Relaxed structures from a DFT study of an O vacancy near the interface of HfO2/SiO2 on Si(001)

They can include metastable forms and reference structures, such as a clean host or a free molecule. Learned potentials proposed many of the starting structures, and made any amorphous part.

A reaction's end (H6Hf33O129Si122), relaxed in r2SCAN:
290
Lattice="10.8885 0 0 0 10.8885 0 1.0762 -0.3654 37.9438" pbc="T T T"
O 2.872 2.748 0.137
O 8.334 8.13 0.165
Si 9.468 9.296 0.229
Si 4.05 3.875 0.275
Si 1.608 1.755 0.421
Si 2.017 7.078 0.362
Si 4.122 9.412 0.407
Si 7.21 6.994 0.467
Si 7.524 1.818 0.554
Si 9.199 3.596 0.593
Si 0.253 8.177 1.518
Si 2.844 0.071 1.607
Si 5.69 2.801 1.641
Si 8.498 0.038 1.697
Si 3.042 5.486 1.702
Si 5.651 8.215 1.728
Si 8.319 5.407 1.772
Si 0.116 2.787 1.852
Si 4.29 1.396 2.967
Si 9.799 6.815 2.975
Si 1.544 9.547 2.986
Si 7.053 9.59 3.034
Si 6.946 4.123 3.144
Si 1.58 4.18 3.061
Si 4.36 6.82 3.113
Si 9.799 1.308 3.182
Si 5.647 0.042 4.373
Si 8.365 2.721 4.428
Si 2.946 2.755 4.367
Si 0.228 5.511 4.425
Si 2.928 8.203 4.372
Si 8.422 8.181 4.356
Si 0.273 -0.038 4.483
Si 5.662 5.482 4.521
Si 1.625 1.385 5.779
Si 7 1.376 5.772
Si 4.271 4.094 5.793
Si 9.752 4.105 5.762
Si 7.076 6.849 5.793
Si 1.586 6.859 5.772
Si 9.754 9.509 5.787
Si 4.303 9.554 5.752
Si 8.38 0.008 7.105
Si 0.231 2.74 7.122
Si 5.655 2.739 7.132
Si 2.928 5.483 7.126
Si 5.679 8.201 7.128
Si 2.969 0.028 7.151
Si 8.411 5.459 7.154
Si 0.224 8.17 7.156
Si 4.335 1.385 8.519
Si 9.736 1.369 8.47
Si 1.582 4.122 8.484
Si 7.019 4.09 8.492
Si 4.313 6.817 8.487
Si 9.764 6.814 8.531
Si 1.591 9.536 8.495
Si 7.047 9.554 8.497
Si 11.076 -0.015 9.826
Si 8.366 2.712 9.848
Si 2.974 2.79 9.831
Si 5.712 0.026 9.867
Si 11.119 5.447 9.88
Si 5.667 5.452 9.858
Si 2.97 8.185 9.856
Si 8.387 8.183 9.872
Si 1.585 1.383 11.07
Si 9.706 4.086 11.192
Si 1.606 6.821 11.219
Si 7.011 6.821 11.221
Si 4.376 9.535 11.204
Si 7.047 1.359 11.285
Si 4.336 4.108 11.27
Si 9.726 9.538 11.264
Si 2.989 0.089 12.405
Si 11.083 2.655 12.431
Si 2.986 5.514 12.611
Si 8.363 5.465 12.571
Si 5.702 8.175 12.642
Si 11.129 8.173 12.58
Si 8.349 -0.041 12.697
Si 5.695 2.729 12.656
Si 1.549 4.037 13.715
Si 1.694 9.602 13.747
Si 4.3 1.313 13.939
Si 9.811 1.319 13.925
Si 9.755 6.812 13.938
Si 7.038 4.121 14.02
Si 4.28 6.903 14.065
Si 7.027 9.479 14.164
Si 2.638 2.511 15.075
Si 10.958 5.177 15.081
Si 0.579 0.172 15.168
Si 8.749 2.965 15.176
Si 3.307 8.768 15.221
Si 5.118 10.399 15.246
Si 5.878 5.743 15.332
Si 8.262 7.837 15.472
O 1.585 1.379 15.617
O 9.863 4.077 15.681
O 7.076 6.76 15.78
H 0.858 5.8 16.167
O 3.053 3.329 16.417
O 8.176 2.182 16.49
H 5.388 -0.058 16.648
O 11.218 10.228 16.566
O 5.172 5.346 16.747
O 2.519 8.644 16.687
O 8.937 8.08 16.96
Si 1.307 9.341 17.534
Si 7.87 2.659 18.004
Si 2.584 3.368 17.966
O 6.446 3.431 17.952
O 10.044 5.886 17.999
O 1.062 3.961 18.096
Si 5.327 4.582 18.154
Si 9.819 7.479 18.194
O 11.26 8.211 18.214
O 9.21 3.454 18.495
O 2.658 1.88 18.566
O 3.822 4.187 18.651
Si 10.491 4.466 18.662
O 1.973 10.239 18.702
O 7.56 1.387 18.922
O 5.974 5.49 19.328
Si 2.052 0.744 19.525
O 9.063 7.72 19.634
O 11.424 1.235 19.885
O 6.68 10.035 20.015
O 10.692 4.689 20.241
Si 7.535 0.515 20.268
O 9.115 0.223 20.594
O 2.915 0.587 20.878
Si 6.361 5.114 20.859
Si 10.422 1.001 21.11
O 7.806 4.464 21.162
Si 9.221 7.933 21.235
Hf 5.976 8.745 21.32
O 5.241 4.087 21.468
O 6.994 1.266 21.586
O 6.334 6.581 21.561
O 3.241 5.732 21.727
O 4.112 8.197 21.7
O 10.335 8.937 21.672
Hf 9.706 4.417 21.867
O 10.072 2.378 21.962
O 7.847 8.445 22.019
O 9.347 6.521 22.078
O 2.773 3.145 22.213
Si 3.858 4.331 22.237
O 1.552 7.675 22.173
O 11.16 0.27 22.36
Si 3.036 7.2 22.36
O 5.475 10.195 22.628
Hf 3.075 1.019 22.797
H 8.436 10.403 22.931
Hf 0.726 9.214 23.149
O 11.258 4.791 23.203
Hf 7.59 6.606 23.331
O 2.649 9.921 23.33
Hf 6.578 0.882 23.488
O 4.832 1.901 23.53
H 8.41 10.284 23.676
O 1.567 1.805 23.831
O 6.446 4.99 23.849
O 3.831 4.555 23.901
Hf 10.419 1.503 24.036
O 8.393 2.032 23.985
O 8.851 4.877 23.995
O 3.4 7.254 24.044
O 5.905 7.63 24.059
Hf 1.821 3.825 24.208
Hf 4.511 9.242 24.261
O 11.475 7.811 24.678
O 10.596 10.518 24.725
Hf 10.443 6.029 24.778
O 8.755 7.426 24.789
Hf 7.491 3.621 25.031
Hf 5.034 5.933 25.003
O 6.297 10.197 24.96
O 3.72 0.347 25.111
O 10.93 3.012 25.364
O 6.541 1.74 25.502
O 1.397 5.483 25.487
Hf 4.517 2.238 25.699
O 2.688 3.059 25.934
O 5.567 4.04 26.02
Hf 2.189 7.353 26.019
O 3.747 8.829 26.122
O 6.667 6.306 26.336
O 3.757 6.046 26.525
Hf 7.261 -0.158 26.638
O 9.887 6.016 26.707
Hf 10.343 10.193 26.748
O 1.225 0.809 26.834
O 9.157 1.002 26.798
Hf 8.286 7.621 26.76
O 1.316 9.156 26.812
O 7.98 3.787 26.926
Hf 2.899 10.583 26.901
Hf 1.033 2.765 27.212
O 4.339 1.226 27.446
O 6.769 8.983 27.552
O 9.971 8.322 27.695
Hf 6.491 4.97 27.913
O 1.989 7.011 28.081
O 7.043 1.098 28.247
O 10.308 3.71 28.154
Hf 8.721 2.346 28.293
O 2.21 3.937 28.356
O 4.854 3.864 28.613
Hf 3.424 5.595 28.552
O 8.059 6.209 28.559
Hf 9.917 5.653 28.745
O 5.251 6.553 28.809
O 10.61 10.441 28.84
Hf 11.693 8.566 28.899
O 2.677 9.81 28.856
Hf 5.447 1.927 29.179
O 0.98 1.917 29.343
Hf 5.777 8.51 29.311
O 7.293 3.459 29.357
O 5.285 10.551 29.611
O 10.906 6.98 29.924
O 3.668 1.554 30.033
O 9.246 1.851 30.195
Hf 2.361 3.069 30.218
O 7.352 8.317 30.34
O 2.853 5.221 30.412
Hf 3.509 10.378 30.532
Hf 10.887 0.536 30.551
O 9.557 4.605 30.717
O 0.907 9.356 30.831
O 4.4 8.525 30.861
O 5.836 2.519 31.239
Hf 7.894 3.234 31.346
O 1.885 0.838 31.648
O 1.06 3.694 31.689
Si 7.683 8.438 31.914
Si 10.573 4.501 31.965
O 7.069 4.934 32.04
O 3.514 3.454 32.064
Hf 11.13 7.907 32.106
O 9.865 0.084 32.236
O 9.143 7.859 32.156
O 2.374 7.263 32.257
O 7.433 9.969 32.35
Si 4.815 2.627 32.512
Hf 2.515 5.236 32.479
O 11.214 5.858 32.543
O 7.826 1.725 32.604
O 6.483 7.594 32.712
O 3.204 9.861 32.722
Si 8.41 0.26 32.912
O 4.213 1.168 32.914
O 4.711 5.959 32.93
Hf 4.06 7.987 32.924
Si 2.716 0.493 33.019
O 9.762 3.621 33.084
Si 6.366 5.944 33.06
O 5.436 3.338 33.846
O 11.16 8.747 33.888
O 1.907 0.787 34.35
O 2.396 5.242 34.433
O 8.287 0.108 34.541
O 7.189 5.852 34.47
Si 9.98 3.47 34.742
O 3.427 7.647 34.794
O 11.502 2.908 35.083
O 9.243 7.497 35.213
O 3.479 2.566 35.336
O 8.775 2.554 35.268
O 9.642 4.951 35.286
Si 10.734 8.18 35.335
Si 5.109 2.815 35.371
Si 2.438 6.508 35.435
O 6.197 1.587 35.514
Si 1.949 1.979 35.458
Si 8.474 6.088 35.451
Si 7.812 1.271 35.556
O 11.822 7.05 35.717
O 5.444 3.822 36.613
O 10.779 9.268 36.573
O 1.86 1.294 36.924
O 2.861 5.932 36.897
O 7.847 6.031 36.949
O 8.158 0.802 37.054
H 5.849 9.622 37.142
H 10.768 3.653 37.211
O 4.117 7.911 37.872

A reaction's end (H6Hf33O129Si122), relaxed in r2SCAN:
290
Lattice="10.8885 0 0 0 10.8885 0 1.0762 -0.3654 37.9438" pbc="T T T"
O 2.872 2.74 0.129
O 8.335 8.119 0.157
Si 9.469 9.286 0.227
Si 4.052 3.864 0.264
Si 1.613 1.742 0.415
Si 2.022 7.072 0.354
Si 4.126 9.408 0.406
Si 7.212 6.982 0.457
Si 7.525 1.806 0.555
Si 9.199 3.584 0.591
Si 0.254 8.166 1.515
Si 2.846 0.063 1.608
Si 5.689 2.792 1.638
Si 8.499 0.027 1.697
Si 3.044 5.477 1.694
Si 5.653 8.203 1.722
Si 0.119 2.775 1.845
Si 8.32 5.397 1.768
Si 4.29 1.39 2.967
Si 9.798 6.807 2.972
Si 1.543 9.539 2.984
Si 7.052 9.579 3.032
Si 6.944 4.115 3.14
Si 1.58 4.171 3.055
Si 4.359 6.812 3.108
Si 9.8 1.3 3.18
Si 5.647 0.033 4.372
Si 2.945 2.749 4.366
Si 8.364 2.714 4.425
Si 0.228 5.501 4.422
Si 2.927 8.195 4.37
Si 8.421 8.173 4.355
Si 5.66 5.474 4.519
Si 0.272 10.843 4.482
Si 1.623 1.379 5.778
Si 6.998 1.369 5.771
Si 4.268 4.088 5.793
Si 9.75 4.098 5.761
Si 7.074 6.842 5.793
Si 1.583 6.851 5.77
Si 4.3 9.547 5.751
Si 9.751 9.503 5.786
Si 8.376 0.001 7.106
Si 0.228 2.733 7.123
Si 5.652 2.733 7.131
Si 2.924 5.477 7.127
Si 5.676 8.194 7.128
Si 2.966 0.021 7.151
Si 8.408 5.453 7.153
Si 0.221 8.163 7.156
Si 4.33 1.38 8.519
Si 9.732 1.363 8.471
Si 1.576 4.117 8.486
Si 7.015 4.085 8.493
Si 4.309 6.812 8.488
Si 9.759 6.808 8.532
Si 1.586 9.531 8.495
Si 7.042 9.55 8.499
Si 11.071 -0.02 9.828
Si 2.969 2.784 9.833
Si 5.706 0.023 9.869
Si 8.361 2.706 9.85
Si 5.662 5.446 9.859
Si 11.112 5.442 9.883
Si 2.965 8.181 9.857
Si 8.381 8.178 9.874
Si 1.578 1.379 11.075
Si 9.698 4.081 11.197
Si 1.599 6.819 11.22
Si 7.004 6.816 11.223
Si 4.367 9.534 11.206
Si 7.04 1.357 11.289
Si 4.33 4.103 11.273
Si 9.72 9.535 11.267
Si 2.979 0.085 12.412
Si 11.076 2.651 12.438
Si 2.978 5.51 12.611
Si 8.352 5.459 12.577
Si 5.694 8.175 12.641
Si 11.123 8.171 12.583
Si 8.342 -0.044 12.701
Si 5.687 2.725 12.662
Si 1.543 4.036 13.72
Si 1.682 9.601 13.755
Si 4.292 1.31 13.947
Si 9.801 1.316 13.934
Si 9.748 6.808 13.938
Si 7.024 4.119 14.031
Si 4.268 6.908 14.061
Si 7.017 9.476 14.166
Si 2.631 2.513 15.084
Si 10.951 5.175 15.085
Si 0.57 0.172 15.181
Si 8.739 2.964 15.185
Si 3.292 8.764 15.231
Si 5.86 5.752 15.334
Si 5.107 10.394 15.252
Si 8.255 7.833 15.47
O 1.577 1.381 15.622
O 9.854 4.076 15.683
O 7.068 6.758 15.779
H 0.851 5.797 16.173
O 3.04 3.331 16.428
O 8.172 2.186 16.504
O 11.216 10.235 16.583
H 5.381 -0.063 16.654
O 5.132 5.39 16.749
O 2.503 8.635 16.696
O 8.935 8.072 16.955
Si 1.3 9.343 17.552
O 6.47 3.516 17.922
Si 7.861 2.69 18.01
Si 2.586 3.363 17.983
O 10.049 5.886 18.011
O 1.066 3.957 18.133
Si 5.314 4.622 18.152
Si 9.805 7.478 18.201
O 11.241 8.222 18.235
O 9.218 3.449 18.509
O 2.683 1.872 18.578
O 3.824 4.19 18.658
Si 10.492 4.469 18.687
O 1.988 10.233 18.715
O 7.475 1.444 18.934
O 5.936 5.535 19.339
Si 2.078 0.738 19.544
O 9.014 7.71 19.626
O 0.569 1.241 19.898
O 6.685 10.036 19.968
Si 7.545 0.512 20.238
O 10.674 4.707 20.267
O 9.136 0.221 20.453
O 2.926 0.583 20.904
Si 6.36 5.136 20.856
Si 10.397 1.002 21.069
O 7.799 4.47 21.12
Si 9.219 7.941 21.222
Hf 6.03 8.744 21.286
O 5.254 4.097 21.474
O 7.072 1.217 21.604
O 6.366 6.609 21.559
O 10.389 8.907 21.578
O 3.277 5.739 21.706
O 10.04 2.381 21.902
Hf 9.667 4.41 21.876
O 4.166 8.221 21.882
O 7.88 8.51 22.045
O 9.316 6.536 22.079
O 2.772 3.159 22.209
Si 3.867 4.332 22.237
O 1.566 7.665 22.167
O 11.038 0.252 22.36
Si 3.035 7.178 22.381
O 5.621 10.133 22.646
Hf 3.015 1.057 22.834
Hf 0.705 9.222 23.116
O 11.22 4.818 23.213
O 2.614 9.931 23.267
Hf 7.588 6.653 23.359
Hf 6.637 0.862 23.497
O 4.824 1.853 23.532
O 1.436 1.864 23.741
O 6.424 5.023 23.817
O 8.372 2.264 23.878
O 3.821 4.542 23.902
Hf 10.321 1.497 24.018
O 8.827 4.969 24.025
O 3.366 7.186 24.062
O 5.898 7.63 24.115
Hf 4.458 9.179 24.131
Hf 1.778 3.837 24.197
H 8.076 -0.032 24.564
O 11.477 7.824 24.666
O 10.671 10.519 24.723
Hf 10.441 6.06 24.789
O 8.756 7.462 24.827
Hf 7.471 3.69 25.015
Hf 5.015 5.923 25.005
O 3.427 0.497 25.065
O 5.856 10.289 25.113
O 10.896 2.999 25.37
O 6.551 1.784 25.477
O 1.373 5.482 25.502
Hf 4.487 2.233 25.639
O 2.663 3.072 25.913
O 5.535 4.051 26.019
Hf 2.182 7.36 26.018
O 3.685 8.853 26.032
H 8.651 9.54 26.062
O 6.7 6.263 26.325
Hf 7.227 -0.081 26.428
O 3.753 6.068 26.533
O 9.899 6.052 26.748
Hf 10.449 10.244 26.735
O 9.183 0.981 26.766
Hf 8.279 7.569 26.795
O 1.325 9.158 26.827
O 1.2 0.801 26.881
O 7.971 3.787 26.931
Hf 2.919 10.595 26.851
Hf 1.025 2.773 27.195
O 4.358 1.2 27.387
O 6.857 9.006 27.515
O 9.929 8.429 27.674
Hf 6.474 4.939 27.915
O 7.019 1.105 28.107
O 10.293 3.682 28.138
O 1.991 7.028 28.086
Hf 8.709 2.322 28.26
O 2.192 3.964 28.342
O 4.837 3.853 28.621
Hf 3.42 5.616 28.552
O 8.05 6.196 28.562
Hf 9.902 5.599 28.77
O 5.263 6.566 28.785
O 10.64 10.461 28.848
Hf 11.683 8.571 28.904
O 2.678 9.803 28.855
Hf 5.456 1.898 29.14
O 7.281 3.421 29.341
Hf 5.819 8.532 29.264
O 0.975 1.942 29.357
O 5.313 10.562 29.575
O 10.883 6.963 29.883
O 3.669 1.543 29.983
O 9.219 1.823 30.17
Hf 2.382 3.075 30.193
O 7.374 8.325 30.32
O 2.859 5.226 30.408
Hf 3.53 10.373 30.508
Hf 10.898 0.545 30.553
O 9.569 4.568 30.718
O 4.444 8.532 30.834
O 0.889 9.335 30.832
O 5.846 2.478 31.219
Hf 7.893 3.196 31.333
O 1.903 0.814 31.63
O 1.083 3.679 31.685
Si 7.696 8.425 31.897
O 3.537 3.441 32.038
Si 10.59 4.474 31.967
O 7.077 4.906 32.023
O 9.153 7.839 32.143
Hf 11.139 7.893 32.114
O 9.877 0.089 32.24
O 2.388 7.248 32.238
O 7.449 9.952 32.349
Si 4.829 2.604 32.494
Hf 2.535 5.22 32.473
O 11.223 5.842 32.528
O 7.828 1.709 32.611
O 6.496 7.572 32.683
O 3.215 9.839 32.701
Si 8.421 0.246 32.916
O 4.222 1.147 32.895
O 4.725 5.939 32.913
Hf 4.08 7.972 32.893
Si 2.727 0.469 33.003
Si 6.381 5.923 33.04
O 9.784 3.594 33.085
O 5.445 3.315 33.83
O 11.164 8.745 33.884
O 1.919 0.767 34.335
O 2.408 5.234 34.425
O 7.207 5.837 34.45
O 8.298 0.09 34.543
Si 9.994 3.45 34.743
O 3.45 7.636 34.77
O 11.516 2.887 35.082
O 9.258 7.479 35.205
O 3.489 2.545 35.323
O 8.787 2.536 35.269
O 9.654 4.934 35.279
Si 10.744 8.172 35.333
Si 1.962 1.955 35.449
Si 5.119 2.798 35.359
Si 8.486 6.072 35.44
Si 2.459 6.505 35.422
O 6.207 1.571 35.505
Si 7.822 1.255 35.556
O 11.844 7.05 35.703
O 5.449 3.806 36.601
O 10.783 9.258 36.571
O 1.873 1.269 36.914
O 2.878 5.931 36.885
O 7.854 6.02 36.937
O 8.16 0.788 37.055
H 5.852 9.62 37.143
H 10.765 3.639 37.206
O 4.117 7.911 37.869

A reaction's end (H4Hf33O129Si122), relaxed in r2SCAN:
288
Lattice="10.8885 0 0 0 10.8885 0 1.0762 -0.3654 37.9438" pbc="T T T"
O 2.866 2.746 0.134
O 8.329 8.127 0.158
Si 9.465 9.291 0.222
Si 4.047 3.87 0.27
Si 1.605 1.751 0.418
Si 2.014 7.075 0.357
Si 4.117 9.411 0.405
Si 7.207 6.99 0.46
Si 7.521 1.813 0.551
Si 9.194 3.592 0.59
Si 0.248 8.172 1.514
Si 2.839 0.068 1.606
Si 5.686 2.796 1.638
Si 8.495 0.034 1.693
Si 3.038 5.482 1.698
Si 5.647 8.211 1.723
Si 0.112 2.783 1.848
Si 8.314 5.404 1.768
Si 4.284 1.394 2.966
Si 9.792 6.813 2.972
Si 1.537 9.545 2.983
Si 7.047 9.587 3.03
Si 6.939 4.121 3.14
Si 1.574 4.178 3.057
Si 4.354 6.819 3.11
Si 9.793 1.307 3.179
Si 5.641 0.04 4.371
Si 8.358 2.72 4.425
Si 2.939 2.754 4.365
Si 0.222 5.509 4.422
Si 2.921 8.201 4.37
Si 8.415 8.18 4.354
Si 0.266 -0.039 4.481
Si 5.655 5.48 4.519
Si 1.617 1.385 5.777
Si 6.992 1.376 5.771
Si 4.263 4.094 5.792
Si 9.744 4.104 5.76
Si 7.068 6.848 5.792
Si 1.578 6.858 5.771
Si 9.745 9.509 5.785
Si 4.295 9.554 5.75
Si 8.371 0.008 7.105
Si 0.223 2.74 7.121
Si 5.646 2.74 7.131
Si 2.919 5.483 7.125
Si 5.671 8.2 7.128
Si 2.961 0.028 7.15
Si 8.402 5.459 7.153
Si 0.215 8.17 7.156
Si 4.325 1.386 8.519
Si 9.727 1.37 8.47
Si 1.572 4.123 8.484
Si 7.009 4.091 8.492
Si 4.304 6.818 8.487
Si 9.755 6.815 8.531
Si 1.581 9.537 8.495
Si 7.037 9.555 8.497
Si 11.066 -0.013 9.827
Si 8.356 2.714 9.849
Si 2.964 2.791 9.832
Si 5.702 0.028 9.867
Si 11.109 5.449 9.881
Si 5.657 5.453 9.859
Si 2.96 8.187 9.857
Si 8.376 8.184 9.873
Si 1.574 1.386 11.073
Si 9.695 4.089 11.194
Si 1.595 6.824 11.22
Si 6.999 6.823 11.223
Si 4.364 9.538 11.204
Si 7.036 1.362 11.286
Si 4.325 4.11 11.272
Si 9.715 9.542 11.266
Si 2.977 0.091 12.406
Si 11.071 2.66 12.434
Si 2.974 5.517 12.612
Si 8.352 5.469 12.575
Si 5.689 8.179 12.645
Si 11.118 8.177 12.582
Si 8.337 -0.037 12.7
Si 5.684 2.731 12.658
Si 1.537 4.042 13.719
Si 1.68 9.608 13.75
Si 4.288 1.316 13.941
Si 9.797 1.326 13.929
Si 9.743 6.819 13.942
Si 7.025 4.124 14.023
Si 4.265 6.909 14.068
Si 7.012 9.483 14.168
Si 2.628 2.517 15.078
Si 10.946 5.184 15.084
Si 0.565 0.18 15.171
Si 8.736 2.972 15.184
Si 3.287 8.771 15.229
Si 5.864 5.749 15.332
Si 5.102 10.402 15.251
Si 8.249 7.844 15.477
O 1.575 1.386 15.622
O 9.85 4.085 15.685
O 7.065 6.763 15.777
H 0.843 5.809 16.172
O 3.049 3.337 16.418
O 8.168 2.191 16.501
O 11.199 10.237 16.567
H 5.373 -0.053 16.652
O 5.16 5.359 16.748
O 2.492 8.646 16.692
O 8.914 8.087 16.969
Si 1.284 9.351 17.54
Si 7.865 2.673 18.015
Si 2.582 3.379 17.968
O 6.449 3.46 17.961
O 10.029 5.901 18.016
O 1.059 3.973 18.094
Si 5.322 4.602 18.159
Si 9.79 7.494 18.212
O 11.23 8.232 18.23
O 9.212 3.459 18.504
O 2.664 1.89 18.569
O 3.819 4.2 18.655
Si 10.489 4.478 18.666
O 1.958 10.254 18.7
O 7.536 1.405 18.934
O 5.965 5.52 19.33
Si 2.054 0.755 19.526
O 9.02 7.737 19.647
O 11.438 1.267 19.898
O 6.691 10.032 20.018
O 10.705 4.703 20.243
Si 7.551 0.512 20.267
O 9.136 0.23 20.549
O 2.921 0.582 20.875
Si 6.383 5.143 20.852
Si 10.421 1.014 21.106
O 7.822 4.476 21.14
Si 9.21 7.967 21.246
Hf 6.004 8.769 21.352
O 5.267 4.117 21.474
O 6.391 6.617 21.548
O 7.03 1.241 21.603
O 10.377 8.933 21.62
O 3.257 5.736 21.726
O 4.144 8.201 21.77
Hf 9.715 4.431 21.864
O 10.068 2.389 21.963
O 9.331 6.546 22.082
O 7.875 8.527 22.087
O 2.797 3.143 22.207
Si 3.876 4.335 22.236
O 1.568 7.674 22.178
O 11.138 0.269 22.358
Si 3.046 7.195 22.376
O 5.406 10.249 22.614
Hf 3.104 1.006 22.792
Hf 0.715 9.209 23.142
O 11.274 4.8 23.195
O 2.629 9.924 23.347
Hf 7.605 6.619 23.35
Hf 6.554 0.885 23.491
O 4.845 1.938 23.533
O 1.585 1.789 23.817
O 3.839 4.559 23.9
O 6.465 4.994 23.851
Hf 10.424 1.485 24.028
O 8.398 1.972 23.986
O 8.866 4.86 23.991
O 3.401 7.244 24.06
O 5.909 7.63 24.056
Hf 1.829 3.812 24.192
Hf 4.509 9.232 24.243
O 11.479 7.796 24.674
O 10.56 10.493 24.705
Hf 10.456 6.012 24.787
O 8.771 7.41 24.811
O 6.375 10.175 24.893
Hf 7.501 3.602 25.022
Hf 5.045 5.929 25.004
O 3.775 0.333 25.099
O 10.941 3.006 25.349
O 6.54 1.73 25.506
O 1.41 5.47 25.488
Hf 4.524 2.243 25.707
O 2.693 3.052 25.924
O 5.582 4.035 26.011
Hf 2.2 7.342 26.011
O 3.76 8.824 26.114
O 6.673 6.302 26.34
O 3.769 6.035 26.525
Hf 7.283 -0.176 26.608
O 9.905 5.998 26.717
Hf 10.351 10.176 26.738
O 1.233 0.798 26.806
O 9.171 0.989 26.785
Hf 8.298 7.608 26.774
O 1.327 9.145 26.8
O 7.99 3.775 26.913
Hf 2.91 10.574 26.888
Hf 1.039 2.754 27.202
O 4.332 1.221 27.446
O 6.768 8.977 27.534
O 9.988 8.307 27.694
Hf 6.5 4.959 27.909
O 10.313 3.689 28.148
O 2.008 7.007 28.079
O 7.045 1.083 28.221
Hf 8.726 2.327 28.282
O 2.215 3.927 28.348
Hf 3.434 5.584 28.548
O 4.864 3.851 28.602
O 8.07 6.193 28.562
Hf 9.929 5.633 28.748
O 5.262 6.541 28.808
O 2.688 9.808 28.841
O 10.622 10.43 28.828
Hf 11.706 8.554 28.891
Hf 5.457 1.909 29.172
O 0.992 1.902 29.331
O 7.3 3.441 29.347
Hf 5.781 8.505 29.299
O 5.292 10.547 29.606
O 10.921 6.966 29.919
O 3.677 1.545 30.031
O 9.252 1.833 30.183
Hf 2.368 3.058 30.211
O 7.358 8.318 30.325
O 2.859 5.207 30.406
Hf 10.895 0.524 30.541
Hf 3.512 10.371 30.524
O 9.566 4.588 30.713
O 4.404 8.518 30.849
O 0.92 9.345 30.822
O 5.844 2.505 31.233
Hf 7.901 3.22 31.338
O 1.891 0.828 31.641
O 1.067 3.68 31.684
Si 7.691 8.428 31.899
Si 10.581 4.488 31.963
O 7.075 4.919 32.031
O 3.522 3.443 32.057
O 9.151 7.846 32.138
Hf 11.138 7.895 32.096
O 9.873 0.07 32.228
O 2.381 7.251 32.248
O 7.442 9.956 32.346
Si 4.822 2.615 32.505
Hf 2.524 5.224 32.474
O 11.221 5.846 32.538
O 7.836 1.712 32.596
O 6.491 7.582 32.694
O 3.209 9.851 32.714
Si 8.42 0.248 32.907
O 4.218 1.157 32.909
O 4.717 5.948 32.921
Hf 4.067 7.977 32.914
Si 2.721 0.482 33.013
Si 6.373 5.933 33.048
O 9.769 3.61 33.081
O 5.441 3.328 33.84
O 11.162 8.737 33.877
O 1.911 0.777 34.344
O 2.402 5.233 34.428
O 8.295 0.099 34.535
O 7.194 5.844 34.46
Si 9.984 3.461 34.739
O 3.433 7.638 34.784
O 11.507 2.899 35.079
O 9.247 7.488 35.204
O 8.778 2.545 35.263
O 3.483 2.555 35.33
O 9.644 4.942 35.281
Si 10.737 8.172 35.327
Si 5.113 2.805 35.365
Si 8.477 6.08 35.443
Si 2.443 6.501 35.428
O 6.201 1.576 35.506
Si 1.953 1.969 35.453
Si 7.816 1.262 35.55
O 11.827 7.043 35.707
O 5.446 3.812 36.608
O 10.78 9.26 36.565
O 1.861 1.285 36.919
O 2.864 5.929 36.891
O 7.847 6.027 36.941
O 8.159 0.795 37.05
H 5.843 9.622 37.141
H 10.762 3.648 37.207
O 4.111 7.911 37.868
